Relaxed structures: P6/mmm TiB2(10-11) on Pm-3m Ti3InN(110)

4 cells of TiB2(10-11) on 2 of Ti3InN(110), with [1-210] along [1-10]; the film is strained by +0.7% and −2.4% in the plane and +0.3% along its normal. The learned potential PET-MAD placed the film on the substrate, for up to three pairs of terminations. DFT then relaxed up to 6 Å on each side of the interface, with the rest of the substrate held and the rest of the film rigid, and the same atoms of each slab alone.

The interface (48 B, 8 In, 8 N and 48 Ti atoms), relaxed in r2SCAN+rVV10:
112
Lattice="0 5.9093 0 -8.3571 0 0 0 0 35.84" pbc="T T F"
Ti -4.181 2.954 6.534
Ti -0.002 2.954 6.534
In -4.178 0.007 6.669
In 0 0.007 6.669
N -6.258 2.957 6.778
N -2.079 2.957 6.778
Ti -6.27 1.424 8.002
Ti -2.092 1.424 8.002
Ti -6.267 4.491 8.004
Ti -2.089 4.491 8.004
N -6.274 0.003 9.54
N -2.095 0.003 9.54
Ti -4.186 5.906 9.525
Ti -0.007 5.906 9.525
In -8.356 2.955 9.55
In -4.177 2.955 9.55
Ti -6.266 1.466 11.023
Ti -2.087 1.466 11.023
Ti -6.267 4.443 11.018
Ti -2.089 4.443 11.018
In -8.356 0.001 12.5
Ti -8.346 2.947 12.496
N -2.078 2.905 12.483
N -6.26 3.004 12.485
Ti -4.169 2.961 12.492
In -4.177 5.905 12.502
Ti -6.232 1.543 13.927
Ti -2.078 4.358 13.927
Ti -2.109 1.442 14.016
Ti -6.269 4.461 14.018
N -6.3 0.199 15.444
N -2.12 5.701 15.443
Ti -4.205 5.898 15.431
Ti -0.024 5.907 15.403
In -8.332 2.923 15.49
In -4.151 2.974 15.515
Ti -6.198 1.794 16.909
Ti -1.996 4.109 16.911
Ti -2.103 1.021 16.984
Ti -6.309 4.881 16.986
B -6.631 0.633 18.659
B -2.455 2.33 18.662
B -6.637 3.581 18.668
B -2.45 5.277 18.655
Ti -4.278 0.71 18.94
Ti -0.089 2.244 18.933
Ti -4.267 3.669 18.925
Ti -0.101 5.203 18.949
B -1.897 0.83 19.286
B -6.058 2.13 19.255
B -1.879 3.781 19.255
B -6.077 5.08 19.287
B -0.781 0.762 20.64
B -4.96 2.195 20.637
B -0.782 3.716 20.639
B -4.958 5.149 20.636
Ti -6.771 0.716 20.967
Ti -2.59 2.244 20.973
Ti -6.769 3.666 20.974
Ti -2.592 5.194 20.965
B -4.397 0.726 21.307
B -0.219 2.23 21.307
B -4.397 3.68 21.305
B -0.22 5.184 21.309
B -3.305 0.739 22.675
B -7.484 2.216 22.677
B -3.306 3.694 22.676
B -7.483 5.171 22.676
Ti -0.934 0.743 23.011
Ti -5.111 2.211 23.009
Ti -0.933 3.699 23.01
Ti -5.112 5.168 23.011
B -6.926 0.739 23.353
B -2.747 2.216 23.353
B -6.926 3.694 23.353
B -2.747 5.171 23.353
B -5.817 0.739 24.709
B -1.639 2.216 24.709
B -5.817 3.694 24.709
B -1.639 5.171 24.709
Ti -3.449 0.74 25.05
Ti -7.627 2.217 25.05
Ti -3.449 3.695 25.05
Ti -7.627 5.172 25.05
B -1.077 0.739 25.373
B -5.256 2.217 25.373
B -1.077 3.694 25.373
B -5.256 5.171 25.373
B -8.337 0.739 26.745
B -4.158 2.217 26.745
B -8.337 3.694 26.745
B -4.158 5.171 26.745
Ti -5.968 0.739 27.059
Ti -1.789 2.216 27.059
Ti -5.968 3.694 27.059
Ti -1.789 5.171 27.059
B -3.593 0.74 27.418
B -7.771 2.217 27.418
B -3.593 3.695 27.418
B -7.771 5.172 27.418
B -2.508 0.741 28.892
B -6.687 2.218 28.892
B -2.508 3.695 28.892
B -6.687 5.173 28.892
Ti -0.178 0.74 29.059
Ti -4.356 2.217 29.059
Ti -0.178 3.695 29.059
Ti -4.356 5.172 29.059
B -6.047 0.74 29.371
B -1.868 2.217 29.371
B -6.047 3.694 29.371
B -1.868 5.171 29.371

The strained slab of P6/mmm TiB2(10-11) alone (48 B and 24 Ti atoms), relaxed in r2SCAN+rVV10:
72
Lattice="0 5.9093 0 -8.3571 0 0 0 0 24" pbc="T T F"
B -6.712 0.732 6.653
B -2.533 2.209 6.653
B -6.712 3.686 6.653
B -2.533 5.164 6.653
Ti -4.204 0.732 6.939
Ti -0.026 2.209 6.939
Ti -4.204 3.686 6.939
Ti -0.026 5.164 6.939
B -1.888 0.732 7.142
B -6.066 2.209 7.142
B -1.888 3.686 7.142
B -6.066 5.163 7.142
B -0.774 0.732 8.575
B -4.953 2.209 8.575
B -0.774 3.686 8.575
B -4.953 5.164 8.575
Ti -6.752 0.732 8.967
Ti -2.574 2.209 8.967
Ti -6.752 3.686 8.967
Ti -2.574 5.163 8.967
B -4.387 0.732 9.268
B -0.208 2.209 9.268
B -4.387 3.686 9.268
B -0.208 5.163 9.268
B -3.296 0.732 10.648
B -7.475 2.209 10.648
B -3.296 3.686 10.648
B -7.475 5.163 10.648
Ti -0.919 0.732 10.977
Ti -5.097 2.209 10.977
Ti -0.919 3.686 10.977
Ti -5.097 5.164 10.977
B -6.914 0.731 11.324
B -2.735 2.209 11.324
B -6.914 3.686 11.324
B -2.735 5.163 11.324
B -5.806 0.732 12.679
B -1.627 2.209 12.679
B -5.806 3.686 12.679
B -1.627 5.163 12.679
Ti -3.437 0.732 13.021
Ti -7.615 2.21 13.021
Ti -3.437 3.687 13.021
Ti -7.615 5.164 13.021
B -1.065 0.732 13.344
B -5.244 2.209 13.344
B -1.065 3.687 13.344
B -5.244 5.164 13.344
B -8.325 0.732 14.715
B -4.146 2.209 14.715
B -8.325 3.686 14.715
B -4.146 5.164 14.715
Ti -5.956 0.732 15.03
Ti -1.777 2.209 15.03
Ti -5.956 3.686 15.03
Ti -1.777 5.164 15.03
B -3.581 0.732 15.389
B -7.76 2.21 15.389
B -3.581 3.687 15.389
B -7.76 5.164 15.389
B -2.496 0.733 16.862
B -6.675 2.21 16.862
B -2.496 3.688 16.862
B -6.675 5.165 16.862
Ti -0.166 0.733 17.03
Ti -4.344 2.21 17.03
Ti -0.166 3.687 17.03
Ti -4.344 5.165 17.03
B -6.035 0.732 17.341
B -1.857 2.209 17.341
B -6.035 3.687 17.341
B -1.857 5.164 17.341

The interface (48 B, 8 In, 8 N and 48 Ti atoms), relaxed in r2SCAN+rVV10:
112
Lattice="0 5.9093 0 -8.3571 0 0 0 0 35.84" pbc="T T F"
Ti -6.275 1.332 6.529
Ti -2.097 1.332 6.529
Ti -6.271 4.58 6.537
Ti -2.093 4.58 6.537
In -4.181 2.953 7.829
In -0.003 2.953 7.829
Ti -4.186 5.907 7.879
Ti -0.007 5.907 7.879
N -6.277 0.006 8.035
N -2.098 0.006 8.035
Ti -6.267 1.498 9.4
Ti -2.089 1.498 9.4
Ti -6.271 4.415 9.399
Ti -2.092 4.415 9.399
In -4.18 0.001 10.858
In -0.001 0.001 10.858
N -6.271 2.955 10.863
Ti -4.182 2.953 10.865
N -2.092 2.955 10.863
Ti -0.004 2.953 10.865
Ti -2.09 1.447 12.327
Ti -6.269 1.469 12.323
Ti -6.268 4.448 12.325
Ti -2.093 4.423 12.321
N -6.279 0.019 13.838
In -4.191 2.94 13.833
In -0.01 2.933 13.832
Ti -4.186 5.894 13.761
N -2.099 5.852 13.836
Ti -0.009 5.884 13.751
Ti -2.113 1.402 15.297
Ti -6.272 1.478 15.329
Ti -6.29 4.449 15.296
Ti -2.096 4.368 15.323
In -0.001 5.744 16.646
In -4.175 0.108 16.672
N -2.166 2.808 16.737
N -6.342 3.042 16.735
Ti -0.021 2.726 16.968
Ti -4.204 3.121 16.977
B -0.354 0.725 18.713
B -4.529 5.026 18.705
B -4.506 2.082 18.797
B -0.33 3.668 18.82
Ti -2.138 2.168 18.884
Ti -6.313 3.585 18.895
Ti -2.113 5.093 18.943
Ti -6.296 0.656 18.953
B -3.924 0.608 19.324
B -8.118 2.168 19.3
B -3.941 3.583 19.302
B -8.101 5.144 19.317
B -2.809 0.647 20.67
B -6.988 2.141 20.661
B -2.81 3.608 20.658
B -6.987 5.103 20.671
Ti -0.437 0.67 21.014
Ti -4.61 2.126 21.021
Ti -0.431 3.622 21.027
Ti -4.615 5.08 21.012
B -6.421 0.664 21.33
B -2.248 2.133 21.333
B -6.427 3.616 21.335
B -2.242 5.086 21.328
B -5.336 0.658 22.713
B -1.156 2.136 22.711
B -5.334 3.613 22.711
B -1.158 5.092 22.713
Ti -2.954 0.657 23.047
Ti -7.137 2.139 23.045
Ti -2.959 3.61 23.043
Ti -7.133 5.092 23.048
B -0.596 0.659 23.388
B -4.774 2.136 23.388
B -0.596 3.613 23.388
B -4.774 5.091 23.388
B -7.844 0.659 24.743
B -3.666 2.136 24.743
B -7.844 3.613 24.743
B -3.666 5.091 24.743
Ti -5.476 0.66 25.085
Ti -1.297 2.137 25.085
Ti -5.476 3.614 25.085
Ti -1.297 5.091 25.085
B -3.104 0.659 25.408
B -7.283 2.136 25.408
B -3.104 3.614 25.408
B -7.283 5.091 25.408
B -2.006 0.659 26.779
B -6.185 2.136 26.779
B -2.006 3.614 26.779
B -6.185 5.091 26.779
Ti -7.995 0.659 27.094
Ti -3.816 2.136 27.094
Ti -7.995 3.613 27.094
Ti -3.816 5.091 27.094
B -5.62 0.66 27.453
B -1.441 2.137 27.453
B -5.62 3.614 27.453
B -1.441 5.091 27.453
B -4.535 0.66 28.927
B -0.356 2.137 28.927
B -4.535 3.615 28.927
B -0.356 5.092 28.927
Ti -2.205 0.66 29.094
Ti -6.383 2.137 29.094
Ti -2.205 3.614 29.094
Ti -6.383 5.092 29.094
B -8.074 0.659 29.406
B -3.895 2.136 29.406
B -8.074 3.614 29.406
B -3.895 5.091 29.406
